Relaxed surfaces of Li2CO4H2 (P21/c)

Miller indices refer to the conventional cell with roughly a = 10.2 Å, b = 5.0 Å, c = 6.1 Å, beta = 93.6°. A slab's termination, or an adsorbate's site, needn't be the most stable one. Unless it was free, the lattice is the bulk crystal's, which may come from another functional.

A (100) slab (12 C, 24 H, 24 Li and 48 O atoms), relaxed in r2SCAN+rVV10 with the first 44 atoms held:
108
Lattice="4.9802 0 0 0 6.2457 0 0 0 43.4139" pbc="T T F"
O 1.704 2.196 16.187
O 0.786 5.319 16.187
H 4.125 1.16 16.649
H 3.345 4.283 16.649
H 1.635 2.355 17.146
H 0.855 5.477 17.146
O 4.194 1.319 17.607
O 3.276 4.442 17.607
H 0.069 0.929 17.913
H 2.421 4.052 17.913
Li 4.275 3.065 18.595
Li 3.195 6.188 18.595
O 1.293 0.074 18.733
O 1.197 3.197 18.733
C 1.721 2.831 19.843
C 0.769 5.954 19.843
O 2.975 2.688 19.947
O 4.496 5.811 19.947
O 0.963 2.621 20.867
O 1.528 5.744 20.867
Li 4.093 2.475 21.415
Li 3.377 5.597 21.415
Li 1.603 1.171 21.999
Li 0.887 4.294 21.999
O 3.453 1.025 22.547
O 4.018 4.147 22.547
O 0.485 0.958 23.466
O 2.006 4.081 23.466
C 4.211 0.815 23.571
C 3.259 3.938 23.571
O 3.687 0.449 24.681
O 3.783 3.572 24.681
Li 1.785 0.58 24.819
Li 0.705 3.703 24.819
H 2.559 2.717 25.501
H 4.911 5.84 25.501
O 1.704 2.327 25.806
O 0.786 5.45 25.806
H 4.125 1.291 26.268
H 3.345 4.414 26.268
H 1.635 2.485 26.765
H 0.855 5.608 26.765
O 4.194 1.45 27.226
O 3.276 4.573 27.226
H 4.554 1.156 6.95
H 2.916 4.279 6.95
O 4.374 1.127 7.891
O 3.096 4.25 7.891
H 0.252 0.723 8.333
H 2.238 3.846 8.333
Li 4.263 2.942 8.875
Li 3.207 6.064 8.875
O 1.333 0.118 9.135
O 1.157 3.241 9.135
C 1.712 2.782 10.203
C 0.778 5.905 10.203
O 2.977 2.623 10.259
O 4.494 5.746 10.259
O 0.975 2.506 11.234
O 1.515 5.629 11.234
Li 4.088 2.37 11.752
Li 3.382 5.493 11.752
Li 1.61 1.058 12.365
Li 0.881 4.181 12.365
O 3.456 0.914 12.903
O 4.015 4.037 12.903
O 0.494 0.842 13.838
O 1.996 3.965 13.838
C 4.214 0.694 13.935
C 3.256 3.816 13.935
O 3.682 0.311 15.045
O 3.788 3.433 15.045
Li 1.783 0.449 15.196
Li 0.707 3.572 15.196
H 2.565 2.587 15.88
H 4.905 5.71 15.88
H 0.075 1.059 27.534
H 2.415 4.182 27.534
Li 3.197 0.074 28.218
Li 4.273 3.197 28.218
O 1.298 0.213 28.369
O 1.192 3.335 28.369
C 1.724 2.952 29.479
C 0.766 6.075 29.479
O 2.984 2.804 29.576
O 4.486 5.927 29.576
O 0.965 2.731 30.511
O 1.525 5.854 30.511
Li 4.1 2.587 31.049
Li 3.371 5.71 31.049
Li 1.598 1.275 31.662
Li 0.892 4.398 31.662
O 3.465 1.139 32.18
O 4.005 4.262 32.18
C 4.202 0.864 33.211
O 0.487 1.023 33.155
C 3.268 3.987 33.211
O 2.004 4.146 33.155
O 3.647 0.405 34.279
O 3.823 3.527 34.279
Li 1.773 0.704 34.539
Li 0.717 3.827 34.539
H 2.742 2.923 35.081
H 4.729 6.046 35.081
O 1.884 2.519 35.523
O 0.606 5.641 35.523
H 2.064 2.489 36.464
H 0.426 5.612 36.464
